Relaxed point defects in GeGa2Te2 (P-3m1)

Each is one defect in a periodic cell, named by the atoms that it adds and removes. Nearby atoms may have rearranged, and its site needn't be the most stable one. Unless it was free, the lattice is the bulk crystal's, which may come from another functional.

One interstitial Ga atom (Ga29Ge14Te28, charge -2, atomic moments summing to 0.6 μB), relaxed in r2SCAN+rVV10:
71
Lattice="8.1242 7.0358 0 10.1552 -3.5179 0 4.0621 0 -20.1169" pbc="T T T"
Ge 10.258 -1.189 -19.593
Ge 14.321 -1.202 -19.602
Ge 16.336 2.341 -19.594
Ge 20.426 2.35 -19.623
Ge 14.295 5.855 -19.595
Ge 12.288 2.279 -19.486
Ge 8.276 2.388 -19.433
Ga 10.213 -1.166 -17.167
Ga 14.282 -1.172 -17.187
Ga 16.335 2.344 -17.175
Ga 20.403 2.371 -17.205
Ga 14.301 5.861 -17.179
Ga 12.269 2.294 -17.081
Ga 8.252 2.395 -17.036
Te 12.253 -0.071 -15.858
Te 4.145 -0.002 -15.924
Te 8.185 -0.007 -15.872
Te 16.294 0.006 -15.894
Te 14.318 3.506 -15.901
Te 18.361 3.501 -15.918
Te 10.293 3.574 -15.845
Te 12.027 2.281 -12.673
Te 6.034 -1.199 -12.624
Te 16.167 2.318 -12.569
Te 8.019 2.382 -12.632
Te 10.09 5.843 -12.575
Te 10.075 -1.201 -12.547
Te 14.134 -1.193 -12.528
Ga 8.033 0.031 -11.377
Ga 14.051 3.446 -11.442
Ga 4.016 -0.056 -11.324
Ga 12.093 -0.015 -11.296
Ga 16.172 -0.024 -11.285
Ga 10.064 3.475 -11.318
Ga 18.211 3.472 -11.303
Ga 13.962 3.433 -9.058
Ga 7.978 0.077 -8.982
Ga 3.975 -0.039 -8.919
Ga 12.085 -0.018 -8.881
Ga 10.004 3.447 -8.888
Ga 5.997 3.496 -8.866
Ga 18.182 3.485 -8.899
Te 15.983 4.681 -7.966
Te 12.056 4.629 -7.665
Te 12.111 -2.391 -7.649
Te 5.98 1.143 -7.603
Te 10.026 1.089 -7.602
Te 14.113 1.166 -7.637
Te 8.02 4.657 -7.594
Te 9.747 -2.867 -5.368
Te 4.126 0.035 -3.895
Te 12.242 -0.005 -3.903
Te 8.117 0.101 -3.901
Te 10.192 3.509 -3.923
Te 6.108 3.554 -3.939
Te 14.242 3.554 -3.946
Ga 18.602 3.395 -3.1
Ga 8.281 -2.371 -2.868
Ga 10.204 1.166 -2.684
Ga 14.242 1.199 -2.686
Ga 12.227 4.702 -2.691
Ga 6.122 1.236 -2.636
Ga 8.146 4.62 -2.627
Ga 2.163 1.231 -2.526
Ge 8.236 -2.324 -0.362
Ge 12.276 4.71 -0.259
Ge 6.182 1.203 -0.202
Ge 10.252 1.17 -0.247
Ge 14.324 1.194 -0.246
Ge 8.22 4.599 -0.206
Ge 2.238 1.246 -0.129

One interstitial Ge atom (Ga28Ge15Te28, charge -2), loosely relaxed in r2SCAN+rVV10:
71
Lattice="8.1242 7.0358 0 10.1552 -3.5179 0 4.0621 0 -20.1169" pbc="T T T"
Ge 14.222 5.832 -19.954
Ge 10.093 -1.17 -19.856
Ge 14.143 -1.093 -19.887
Ge 20.18 2.328 -19.901
Ge 16.18 2.356 -19.872
Ge 8.039 2.361 -19.846
Ge 12.115 2.373 -19.836
Ga 14.091 5.92 -17.554
Ga 14.125 -1.15 -17.465
Ga 20.216 2.371 -17.487
Ga 10.047 -1.137 -17.418
Ga 8.046 2.371 -17.406
Ga 12.122 2.378 -17.397
Ga 16.138 2.361 -17.43
Ge 3.935 0.034 -16.936
Te 7.995 -0.01 -16.2
Te 12.106 0.015 -16.173
Te 16.149 0.004 -16.173
Te 18.196 3.523 -16.199
Te 10.07 3.552 -16.178
Te 14.149 3.575 -16.197
Te 4.562 -0.39 -14.544
Te 10.226 -1.145 -12.4
Te 14.244 -1.142 -12.437
Te 8.15 2.337 -12.439
Te 16.289 2.349 -12.445
Te 12.228 2.411 -12.45
Te 10.178 5.887 -12.43
Te 6.263 -1.194 -11.964
Ga 16.276 0.001 -11.181
Ga 12.263 0.056 -11.152
Ga 10.163 3.533 -11.175
Ga 4.049 0.036 -11.117
Ga 14.277 3.371 -11.054
Ga 18.318 3.511 -11.149
Ga 8.342 0.083 -11.017
Ga 6.126 3.531 -8.765
Ga 10.179 3.505 -8.759
Ga 4.034 0.043 -8.72
Ga 12.202 0.031 -8.724
Ga 14.246 3.447 -8.667
Ga 18.282 3.553 -8.746
Ga 8.241 0.07 -8.636
Te 6.116 1.178 -7.508
Te 8.155 4.7 -7.516
Te 12.204 4.693 -7.518
Te 16.254 4.705 -7.476
Te 12.165 -2.329 -7.446
Te 14.269 1.099 -7.419
Te 10.246 1.222 -7.363
Te 14.208 3.522 -4.277
Te 4.013 0.049 -4.191
Te 8.046 0.038 -4.185
Te 12.086 0.009 -4.222
Te 6.045 3.529 -4.2
Te 18.224 3.548 -4.173
Te 10.1 3.592 -4.225
Ga 10.086 1.238 -2.98
Ga 14.127 1.17 -3.006
Ga 12.192 4.686 -3.017
Ga 8.055 -2.328 -2.938
Ga 1.97 1.193 -2.919
Ga 6.028 1.199 -2.912
Ga 8.058 4.706 -2.928
Ge 10.083 1.249 -0.576
Ge 14.121 1.189 -0.597
Ge 12.18 4.696 -0.618
Ge 8.071 -2.312 -0.523
Ge 1.956 1.205 -0.514
Ge 6.026 1.209 -0.494
Ge 8.058 4.735 -0.52

One interstitial Ge atom (Ga28Ge15Te28, charge -1, atomic moments summing to 0.6 μB), loosely relaxed in r2SCAN+rVV10:
71
Lattice="8.1242 7.0358 0 10.1552 -3.5179 0 4.0621 0 -20.1169" pbc="T T T"
Ge 14.14 -1.087 -19.887
Ge 20.156 2.319 -19.938
Ge 16.169 2.353 -19.86
Ge 14.18 5.85 -19.896
Ge 10.085 -1.165 -19.836
Ge 8.037 2.359 -19.843
Ge 12.108 2.369 -19.833
Ga 14.158 -1.113 -17.469
Ga 20.192 2.321 -17.536
Ga 14.124 5.89 -17.469
Ga 10.087 -1.164 -17.404
Ga 16.186 2.342 -17.42
Ga 8.064 2.365 -17.407
Ga 12.126 2.369 -17.395
Ge 3.893 0.048 -17
Te 8.039 -0.011 -16.178
Te 12.129 0.009 -16.161
Te 10.082 3.549 -16.171
Te 14.178 3.526 -16.181
Te 18.226 3.507 -16.178
Te 16.177 -0.012 -16.148
Te 12.47 6.529 -14.611
Te 12.243 2.402 -12.478
Te 16.292 2.357 -12.454
Te 10.222 -1.121 -12.446
Te 14.252 -1.13 -12.419
Te 8.161 2.353 -12.45
Te 10.155 5.897 -12.34
Te 6.269 -1.188 -12.084
Ga 16.295 0.012 -11.175
Ga 12.244 0.056 -11.166
Ga 10.192 3.488 -11.174
Ga 4.098 0.041 -11.11
Ga 8.318 0.081 -11.055
Ga 14.278 3.407 -11.084
Ga 18.269 3.575 -11.15
Ga 6.133 3.542 -8.763
Ga 10.188 3.526 -8.76
Ga 4.092 0.042 -8.718
Ga 12.219 0.043 -8.742
Ga 8.233 0.063 -8.669
Ga 14.258 3.463 -8.691
Ga 18.29 3.556 -8.748
Te 12.195 -2.328 -7.494
Te 6.144 1.194 -7.494
Te 8.16 4.71 -7.518
Te 12.219 4.694 -7.519
Te 16.267 4.707 -7.481
Te 14.272 1.122 -7.432
Te 10.241 1.224 -7.41
Te 4.008 0.046 -4.177
Te 8.045 0.039 -4.176
Te 12.086 0.004 -4.222
Te 6.046 3.537 -4.184
Te 14.184 3.542 -4.231
Te 18.216 3.55 -4.164
Te 10.097 3.588 -4.224
Ga 10.088 1.237 -2.98
Ga 14.118 1.17 -3.01
Ga 12.155 4.697 -2.974
Ga 8.056 -2.32 -2.921
Ga 1.966 1.192 -2.915
Ga 6.027 1.199 -2.907
Ga 8.066 4.709 -2.921
Ge 14.095 1.179 -0.607
Ge 10.076 1.252 -0.574
Ge 12.15 4.709 -0.562
Ge 8.062 -2.308 -0.507
Ge 1.951 1.208 -0.502
Ge 6.021 1.207 -0.488
Ge 8.045 4.731 -0.51

One interstitial Te atom (Ga28Ge14Te29, charge +2), relaxed in r2SCAN+rVV10:
71
Lattice="8.1242 7.0358 0 10.1552 -3.5179 0 4.0621 0 -20.1169" pbc="T T T"
Ge 10.168 -1.164 -19.892
Ge 14.224 -1.183 -19.87
Ge 8.163 2.343 -19.926
Ge 16.26 2.327 -19.884
Ge 14.215 5.861 -19.865
Ge 12.198 2.345 -19.843
Ge 20.327 2.347 -19.844
Ga 10.285 -1.192 -17.456
Ga 8.238 2.37 -17.526
Ga 16.274 2.502 -17.454
Ga 14.16 -1.22 -17.448
Ga 20.346 2.349 -17.414
Ga 12.216 2.352 -17.418
Ga 14.162 5.851 -17.435
Te 16.253 0.032 -16.399
Te 8.158 -0.049 -16.312
Te 10.195 3.519 -16.166
Te 4.073 0.004 -16.117
Te 12.218 0.006 -16.128
Te 14.229 3.53 -16.138
Te 18.316 3.527 -16.146
Te 7.418 2.069 -14.103
Te 6.106 -1.197 -12.468
Te 10.135 -1.158 -12.456
Te 12.162 2.34 -12.465
Te 16.257 2.315 -12.463
Te 10.147 5.856 -12.477
Te 14.196 -1.135 -12.437
Te 8.079 2.329 -11.45
Ga 4.069 -0.004 -11.21
Ga 12.156 -0.004 -11.159
Ga 14.215 3.484 -11.186
Ga 18.276 3.506 -11.189
Ga 8.101 -0.35 -10.974
Ga 10.386 3.65 -11.045
Ga 15.937 0.164 -10.942
Ga 4.059 -0.01 -8.784
Ga 18.274 3.518 -8.767
Ga 12.186 0 -8.738
Ga 14.225 3.494 -8.743
Ga 8.099 -0.138 -8.584
Ga 10.221 3.533 -8.643
Ga 5.977 3.583 -8.558
Te 12.188 -2.377 -7.526
Te 6.061 1.147 -7.485
Te 10.132 1.137 -7.493
Te 8.136 4.686 -7.496
Te 14.097 1.208 -7.358
Te 16.257 4.548 -7.382
Te 12.247 4.717 -7.442
Te 4.064 0.02 -4.167
Te 8.151 0.013 -4.201
Te 12.185 0.014 -4.155
Te 6.1 3.547 -4.192
Te 10.162 3.54 -4.162
Te 18.297 3.539 -4.167
Te 14.209 3.555 -4.142
Ga 8.133 -2.329 -2.952
Ga 6.12 1.179 -2.981
Ga 2.034 1.18 -2.927
Ga 10.156 1.182 -2.931
Ga 14.223 1.186 -2.948
Ga 8.123 4.703 -2.945
Ga 12.177 4.712 -2.924
Ge 6.136 1.196 -0.562
Ge 8.143 -2.334 -0.525
Ge 2.056 1.192 -0.509
Ge 10.16 1.186 -0.502
Ge 14.25 1.2 -0.526
Ge 8.132 4.704 -0.518
Ge 12.193 4.709 -0.487

One interstitial Te atom (Ga28Ge14Te29, charge -2), relaxed in r2SCAN+rVV10:
71
Lattice="8.1242 7.0358 0 10.1552 -3.5179 0 4.0621 0 -20.1169" pbc="T T T"
Ge 10.192 -1.199 -19.928
Ge 20.263 2.311 -19.924
Ge 16.234 2.4 -19.94
Ge 14.205 -1.177 -19.827
Ge 8.111 2.342 -19.831
Ge 12.177 2.347 -19.83
Ge 14.208 5.863 -19.816
Ga 10.174 -1.194 -17.524
Ga 16.256 2.399 -17.54
Ga 20.316 2.359 -17.522
Ga 14.219 -1.158 -17.397
Ga 8.141 2.347 -17.405
Ga 12.193 2.354 -17.4
Ga 14.217 5.888 -17.378
Te 3.992 -0.025 -16.169
Te 8.209 -0.045 -16.195
Te 12.174 -0.013 -16.182
Te 16.263 0.105 -16.238
Te 10.158 3.531 -16.181
Te 14.238 3.519 -16.178
Te 18.291 3.508 -16.239
Te 6.1 1.192 -14.246
Te 10.188 -1.16 -12.361
Te 16.212 2.337 -12.365
Te 10.158 5.835 -12.375
Te 14.117 -1.15 -12.267
Te 8.204 2.384 -12.288
Te 12.185 2.356 -12.289
Te 14.228 5.758 -12.299
Ga 18.275 3.494 -11.159
Ga 4.048 -0.051 -11.114
Ga 8.149 -0.028 -11.118
Ga 16.236 -0.009 -11.116
Ga 12.151 0.035 -10.968
Ga 10.185 3.511 -10.968
Ga 14.217 3.468 -10.965
Ga 4.082 -0.053 -8.709
Ga 8.155 -0.011 -8.707
Ga 6.089 3.513 -8.701
Ga 18.296 3.496 -8.747
Ga 12.123 0.041 -8.573
Ga 14.239 3.409 -8.57
Ga 10.247 3.541 -8.57
Te 12.194 -2.405 -7.472
Te 6.103 1.139 -7.484
Te 8.123 4.689 -7.447
Te 16.304 4.661 -7.444
Te 14.234 1.067 -7.315
Te 10.089 1.178 -7.317
Te 12.273 4.7 -7.316
Te 8.084 0.014 -4.172
Te 12.124 -0.01 -4.193
Te 4.052 0.082 -4.2
Te 6.103 3.538 -4.178
Te 10.147 3.535 -4.179
Te 14.211 3.534 -4.172
Te 18.314 3.51 -4.216
Ga 8.16 -2.365 -2.976
Ga 14.176 1.152 -2.979
Ga 12.168 4.755 -2.983
Ga 2.012 1.173 -2.911
Ga 6.078 1.195 -2.913
Ga 10.121 1.178 -2.932
Ga 8.127 4.701 -2.927
Ge 8.156 -2.35 -0.574
Ge 14.183 1.172 -0.574
Ge 12.18 4.756 -0.582
Ge 2.023 1.188 -0.493
Ge 6.093 1.194 -0.505
Ge 10.143 1.191 -0.519
Ge 8.126 4.71 -0.516

One interstitial Te atom (Ga28Ge14Te29, charge -1, atomic moments summing to 0.6 μB), relaxed in r2SCAN+rVV10:
71
Lattice="8.1242 7.0358 0 10.1552 -3.5179 0 4.0621 0 -20.1169" pbc="T T T"
Ge 10.172 -1.212 -19.906
Ge 20.251 2.296 -19.931
Ge 16.216 2.358 -19.89
Ge 14.183 -1.194 -19.826
Ge 8.098 2.323 -19.831
Ge 12.161 2.334 -19.821
Ge 14.187 5.84 -19.833
Ga 10.191 -1.254 -17.502
Ga 20.26 2.293 -17.534
Ga 16.223 2.405 -17.478
Ga 14.164 -1.192 -17.403
Ga 8.127 2.318 -17.406
Ga 12.171 2.334 -17.393
Ga 14.176 5.848 -17.408
Te 3.931 -0.079 -16.223
Te 8.185 -0.097 -16.243
Te 12.148 -0.029 -16.156
Te 16.22 0.04 -16.228
Te 10.132 3.495 -16.162
Te 18.284 3.462 -16.197
Te 14.203 3.505 -16.148
Te 6.113 1.185 -14.258
Te 10.206 -1.148 -12.393
Te 16.255 2.353 -12.387
Te 10.182 5.864 -12.391
Te 6.136 -1.218 -12.303
Te 14.158 -1.091 -12.269
Te 8.268 2.434 -12.252
Te 12.188 2.39 -12.321
Ga 18.306 3.519 -11.159
Ga 4.058 0.001 -11.135
Ga 8.198 0.006 -11.115
Ga 16.286 0.019 -11.102
Ga 12.147 0.068 -11.01
Ga 14.246 3.454 -11.032
Ga 10.235 3.572 -10.956
Ga 4.095 -0.005 -8.728
Ga 8.176 0.012 -8.706
Ga 6.125 3.542 -8.696
Ga 18.319 3.511 -8.745
Ga 12.153 0.04 -8.61
Ga 14.257 3.479 -8.626
Ga 10.261 3.561 -8.563
Te 12.215 -2.377 -7.47
Te 6.121 1.166 -7.491
Te 16.318 4.681 -7.459
Te 14.244 1.126 -7.381
Te 8.147 4.71 -7.431
Te 12.292 4.738 -7.353
Te 10.131 1.189 -7.343
Te 8.087 0.021 -4.162
Te 12.128 -0.009 -4.18
Te 4.049 0.057 -4.163
Te 6.075 3.528 -4.173
Te 10.146 3.531 -4.166
Te 14.208 3.527 -4.166
Te 18.297 3.515 -4.193
Ga 8.142 -2.356 -2.965
Ga 14.165 1.154 -2.961
Ga 12.173 4.724 -2.951
Ga 2.004 1.172 -2.901
Ga 6.074 1.19 -2.902
Ga 10.122 1.176 -2.916
Ga 8.107 4.688 -2.936
Ge 8.134 -2.363 -0.564
Ge 14.166 1.156 -0.555
Ge 2.006 1.175 -0.484
Ge 6.082 1.179 -0.492
Ge 10.126 1.175 -0.501
Ge 8.108 4.688 -0.526
Ge 12.169 4.718 -0.543

Ga in place of one Te atom (Ga29Ge14Te27, charge +1), relaxed in r2SCAN+rVV10:
70
Lattice="8.1242 7.0358 0 10.1552 -3.5179 0 4.0621 0 -20.1169" pbc="T T T"
Ge 8.119 2.316 -19.758
Ge 16.244 2.342 -19.769
Ge 20.315 2.332 -19.752
Ge 10.173 -1.189 -19.74
Ge 14.22 -1.182 -19.699
Ge 12.182 2.337 -19.749
Ge 14.244 5.835 -19.678
Ga 10.182 -1.166 -17.304
Ga 8.105 2.305 -17.318
Ga 16.235 2.341 -17.323
Ga 12.172 2.366 -17.305
Ga 20.307 2.387 -17.265
Ga 14.187 -1.16 -17.221
Ga 14.229 5.847 -17.207
Ga 4.087 0.003 -16.656
Te 8.16 -0.023 -16.05
Te 16.265 -0.005 -16.087
Te 10.125 3.525 -16.114
Te 14.219 3.472 -16.05
Te 18.246 3.517 -16.082
Te 12.174 0.023 -16.04
Te 6.072 -1.16 -12.517
Te 10.152 -1.173 -12.515
Te 14.214 -1.189 -12.529
Te 8.121 2.357 -12.524
Te 12.18 2.355 -12.515
Te 16.248 2.351 -12.509
Te 10.171 5.879 -12.525
Ga 8.117 -0.002 -11.269
Ga 12.184 -0.011 -11.266
Ga 16.238 -0.012 -11.263
Ga 10.148 3.516 -11.259
Ga 14.208 3.512 -11.254
Ga 18.283 3.505 -11.255
Ga 4.055 -0.006 -11.228
Ga 4.074 0.001 -8.806
Ga 8.131 0.009 -8.845
Ga 12.199 0.003 -8.842
Ga 6.1 3.512 -8.84
Ga 10.162 3.521 -8.834
Ga 14.217 3.524 -8.83
Ga 18.291 3.523 -8.832
Te 12.189 -2.351 -7.563
Te 6.108 1.163 -7.56
Te 10.164 1.159 -7.578
Te 14.226 1.16 -7.578
Te 8.128 4.679 -7.575
Te 12.183 4.673 -7.555
Te 16.251 4.687 -7.582
Te 4.055 0.032 -4.104
Te 8.116 0.014 -4.096
Te 12.177 0.011 -4.068
Te 6.091 3.537 -4.07
Te 10.149 3.536 -4.069
Te 14.218 3.535 -4.093
Te 18.277 3.533 -4.106
Ga 12.189 4.714 -2.854
Ga 8.129 -2.345 -2.846
Ga 2.017 1.162 -2.828
Ga 6.085 1.17 -2.844
Ga 10.14 1.173 -2.845
Ga 14.209 1.188 -2.847
Ga 8.114 4.713 -2.833
Ge 8.145 -2.338 -0.408
Ge 2.022 1.164 -0.391
Ge 6.101 1.177 -0.408
Ge 10.154 1.175 -0.394
Ge 14.224 1.17 -0.388
Ge 8.149 4.709 -0.386
Ge 12.208 4.709 -0.417

Ga in place of one Te atom (Ga29Ge14Te27, charge -3), loosely relaxed in r2SCAN+rVV10:
70
Lattice="8.1242 7.0358 0 10.1552 -3.5179 0 4.0621 0 -20.1169" pbc="T T T"
Ge 10.16 -1.19 -19.68
Ge 8.097 2.319 -19.693
Ge 16.237 2.334 -19.7
Ge 12.176 2.355 -19.694
Ge 14.209 -1.197 -19.561
Ge 20.301 2.34 -19.557
Ge 14.194 5.857 -19.551
Ga 8.129 2.32 -17.255
Ga 12.176 2.339 -17.258
Ga 16.247 2.34 -17.272
Ga 10.169 -1.164 -17.242
Ga 14.237 -1.585 -17.086
Ga 13.87 6.045 -17.069
Ga 10.484 6.074 -17.087
Te 8.121 -0.037 -16.055
Te 12.23 -0.017 -16.075
Te 16.261 -0.008 -16.068
Te 10.138 3.507 -16.082
Te 14.212 3.493 -16.073
Te 18.257 3.504 -16.062
Ga 4.045 -0.02 -15.546
Te 6.101 -1.161 -12.702
Te 14.218 -1.158 -12.681
Te 10.18 5.878 -12.731
Te 10.157 -1.153 -12.602
Te 8.116 2.376 -12.575
Te 12.183 2.357 -12.614
Te 16.25 2.364 -12.618
Ga 4.072 -0.007 -11.423
Ga 8.101 -0.011 -11.361
Ga 12.211 -0.005 -11.362
Ga 14.214 3.547 -11.367
Ga 18.32 3.493 -11.386
Ga 10.162 3.565 -11.352
Ga 16.201 0.005 -11.348
Ga 4.09 -0.007 -8.983
Ga 18.319 3.517 -8.963
Ga 8.137 0.011 -8.944
Ga 12.208 0.004 -8.942
Ga 6.104 3.529 -8.926
Ga 10.2 3.52 -8.926
Ga 14.232 3.519 -8.944
Te 12.224 -2.362 -7.679
Te 6.099 1.16 -7.663
Te 8.155 4.684 -7.662
Te 16.276 4.675 -7.684
Te 10.174 1.148 -7.648
Te 14.221 1.169 -7.642
Te 12.225 4.7 -7.643
Te 4.042 0.019 -4.074
Te 8.112 0.009 -4.071
Te 12.173 0.012 -4.058
Te 6.082 3.537 -4.063
Te 14.207 3.532 -4.05
Te 18.258 3.533 -4.075
Te 10.144 3.54 -4.045
Ga 8.113 -2.342 -2.762
Ga 2.002 1.167 -2.768
Ga 6.076 1.173 -2.793
Ga 10.136 1.169 -2.769
Ga 14.204 1.177 -2.762
Ga 8.107 4.707 -2.761
Ga 12.172 4.709 -2.761
Ge 6.09 1.183 -0.365
Ge 8.146 -2.349 -0.335
Ge 1.996 1.162 -0.339
Ge 10.143 1.153 -0.338
Ge 14.236 1.188 -0.33
Ge 8.113 4.742 -0.335
Ge 12.159 4.722 -0.326

Ge in place of one Ga atom (Ga27Ge15Te28, charge -1), relaxed in r2SCAN+rVV10:
70
Lattice="8.1242 7.0358 0 10.1552 -3.5179 0 4.0621 0 -20.1169" pbc="T T T"
Ge 10.146 -1.189 -19.735
Ge 14.22 -1.183 -19.703
Ge 8.126 2.329 -19.719
Ge 12.185 2.336 -19.718
Ge 16.246 2.334 -19.717
Ge 20.307 2.335 -19.713
Ge 14.215 5.848 -19.717
Ga 10.15 -1.176 -17.308
Ga 14.236 -1.164 -17.272
Ga 8.143 2.342 -17.29
Ga 20.321 2.348 -17.283
Ga 12.195 2.355 -17.289
Ga 16.261 2.355 -17.288
Ga 14.232 5.856 -17.285
Te 12.17 -0.011 -16.056
Te 4.076 -0.012 -16.031
Te 8.134 -0.013 -16.024
Te 16.281 0.001 -16.029
Te 10.166 3.511 -16.021
Te 14.228 3.502 -16.019
Te 18.287 3.511 -16.026
Te 14.19 -0.779 -12.967
Te 6.047 -1.098 -12.51
Te 10.148 -1.085 -12.546
Te 8.169 2.466 -12.455
Te 12.168 2.474 -12.512
Te 16.237 2.478 -12.453
Te 10.185 6.012 -12.504
Ga 12.254 0.049 -11.376
Ga 16.138 0.026 -11.368
Ga 8.117 0.06 -11.278
Ge 4.092 0.312 -11.227
Ga 14.163 3.611 -11.192
Ga 18.285 3.612 -11.237
Ga 10.225 3.677 -11.186
Ga 8.105 -0.058 -8.863
Ga 12.248 -0.124 -8.941
Ga 6.024 3.364 -8.939
Ga 4.051 -0.385 -8.795
Ga 10.22 3.476 -8.766
Ga 14.149 3.475 -8.763
Ga 18.301 3.484 -8.825
Te 10.195 1.032 -7.666
Te 8.063 4.584 -7.668
Te 12.222 -2.432 -7.58
Te 6.08 1.058 -7.593
Te 14.223 1.059 -7.615
Te 16.235 4.621 -7.588
Te 12.181 4.415 -7.245
Te 4.054 0.011 -4.088
Te 8.123 0.004 -4.096
Te 12.176 0.009 -4.096
Te 6.08 3.526 -4.1
Te 10.126 3.516 -4.094
Te 14.222 3.521 -4.068
Te 18.275 3.523 -4.101
Ga 8.127 -2.346 -2.825
Ga 2.017 1.17 -2.833
Ga 6.091 1.171 -2.838
Ga 10.146 1.164 -2.829
Ga 14.205 1.158 -2.827
Ga 8.107 4.688 -2.833
Ga 12.165 4.681 -2.847
Ge 8.135 -2.332 -0.395
Ge 2.035 1.182 -0.401
Ge 6.1 1.183 -0.408
Ge 10.159 1.18 -0.399
Ge 14.222 1.179 -0.399
Ge 8.125 4.704 -0.403
Ge 12.184 4.696 -0.418

Ge in place of one Te atom (Ga28Ge15Te27, charge -1, atomic moments summing to 0.5 μB), relaxed in r2SCAN+rVV10:
70
Lattice="8.1242 7.0358 0 10.1552 -3.5179 0 4.0621 0 -20.1169" pbc="T T T"
Ge 10.162 -1.187 -19.699
Ge 8.114 2.328 -19.699
Ge 12.183 2.346 -19.7
Ge 16.243 2.334 -19.701
Ge 14.214 -1.184 -19.641
Ge 20.307 2.339 -19.63
Ge 14.213 5.855 -19.627
Ga 10.179 -1.178 -17.269
Ga 8.131 2.332 -17.27
Ga 12.189 2.341 -17.273
Ga 16.254 2.343 -17.279
Ga 14.231 -1.328 -17.181
Ga 20.434 2.411 -17.166
Ga 14.114 5.924 -17.162
Ge 4.069 -0.019 -16.17
Te 8.152 -0.021 -16.037
Te 12.2 -0.006 -16.043
Te 16.266 -0.006 -16.047
Te 10.151 3.484 -16.043
Te 14.224 3.484 -16.042
Te 18.266 3.504 -16.037
Te 6.081 -1.161 -12.604
Te 10.146 -1.162 -12.587
Te 14.207 -1.171 -12.607
Te 8.115 2.36 -12.581
Te 12.18 2.36 -12.589
Te 16.237 2.356 -12.577
Te 10.156 5.875 -12.605
Ga 4.056 -0.004 -11.327
Ga 8.107 -0.003 -11.327
Ga 12.18 -0.003 -11.333
Ga 16.228 -0.009 -11.322
Ga 10.149 3.519 -11.321
Ga 14.204 3.522 -11.318
Ga 18.279 3.513 -11.326
Ga 4.07 0.01 -8.905
Ga 8.127 0.009 -8.908
Ga 12.201 0.003 -8.912
Ga 6.095 3.518 -8.902
Ga 10.163 3.533 -8.901
Ga 14.224 3.528 -8.899
Ga 18.299 3.523 -8.906
Te 10.165 1.166 -7.65
Te 12.198 -2.351 -7.627
Te 6.097 1.165 -7.627
Te 14.222 1.167 -7.63
Te 8.124 4.685 -7.637
Te 12.192 4.689 -7.629
Te 16.262 4.683 -7.641
Te 4.05 0.025 -4.061
Te 8.118 0.01 -4.057
Te 6.092 3.537 -4.05
Te 18.277 3.532 -4.065
Te 12.189 0.015 -4.043
Te 10.151 3.534 -4.041
Te 14.208 3.54 -4.04
Ga 8.126 -2.345 -2.781
Ga 2.015 1.172 -2.778
Ga 6.085 1.175 -2.793
Ga 10.146 1.168 -2.784
Ga 14.218 1.184 -2.777
Ga 8.117 4.705 -2.775
Ga 12.172 4.711 -2.778
Ge 8.143 -2.343 -0.353
Ge 2.019 1.175 -0.351
Ge 6.097 1.184 -0.37
Ge 10.154 1.173 -0.359
Ge 12.18 4.709 -0.35
Ge 14.23 1.186 -0.349
Ge 8.127 4.723 -0.346

Te in place of one Ga atom (Ga27Ge14Te29, charge -1), loosely relaxed in r2SCAN+rVV10:
70
Lattice="8.1242 7.0358 0 10.1552 -3.5179 0 4.0621 0 -20.1169" pbc="T T T"
Ge 10.151 -1.194 -19.719
Ge 14.219 -1.189 -19.687
Ge 8.128 2.333 -19.725
Ge 12.178 2.323 -19.715
Ge 16.254 2.328 -19.709
Ge 20.309 2.333 -19.708
Ge 14.221 5.847 -19.701
Ga 10.187 -1.182 -17.294
Ga 14.243 -1.18 -17.256
Ga 12.192 2.327 -17.294
Ga 16.288 2.325 -17.283
Ga 20.331 2.347 -17.282
Ga 8.153 2.352 -17.302
Ga 14.243 5.846 -17.27
Te 8.164 0.004 -16.058
Te 14.23 3.461 -16.057
Te 4.08 -0.028 -16.018
Te 12.191 -0.019 -16.026
Te 16.29 -0.02 -16.02
Te 10.177 3.51 -16.023
Te 18.302 3.503 -16.014
Te 14.665 5.614 -13.1
Te 14.229 -0.933 -12.873
Te 10.286 -1.141 -12.51
Te 8.15 2.341 -12.49
Te 12.185 2.408 -12.477
Te 16.371 2.285 -12.43
Te 10.232 5.959 -12.387
Ga 8.079 -0.119 -11.462
Ga 16.16 -0.124 -11.354
Ga 12.36 -0.04 -11.351
Ga 14.248 3.675 -11.37
Ga 10.169 3.537 -11.231
Ga 18.29 3.599 -11.185
Te 4.317 -0.486 -10.786
Ga 7.974 -0.111 -9.017
Ga 12.193 -0.056 -8.932
Ga 5.993 3.412 -8.933
Ga 14.127 3.555 -8.917
Ga 10.119 3.505 -8.818
Ga 18.222 3.515 -8.773
Ga 3.806 -0.143 -8.313
Te 10.046 1.055 -7.773
Te 6.053 1.091 -7.556
Te 14.179 1.15 -7.648
Te 8.026 4.616 -7.621
Te 16.146 4.659 -7.582
Te 11.988 -2.272 -7.364
Te 12.12 4.436 -7.326
Te 4.041 0.006 -4.071
Te 8.123 0.005 -4.084
Te 12.171 0.016 -4.071
Te 6.08 3.528 -4.081
Te 10.121 3.509 -4.069
Te 14.215 3.527 -4.064
Te 18.258 3.512 -4.075
Ga 8.117 -2.343 -2.809
Ga 2.003 1.169 -2.818
Ga 6.085 1.166 -2.832
Ga 10.139 1.16 -2.801
Ga 14.206 1.17 -2.819
Ga 8.104 4.682 -2.804
Ga 12.16 4.674 -2.827
Ge 8.135 -2.334 -0.385
Ge 2.033 1.18 -0.388
Ge 6.096 1.174 -0.407
Ge 10.161 1.173 -0.377
Ge 14.226 1.182 -0.398
Ge 8.129 4.696 -0.379
Ge 12.188 4.692 -0.399
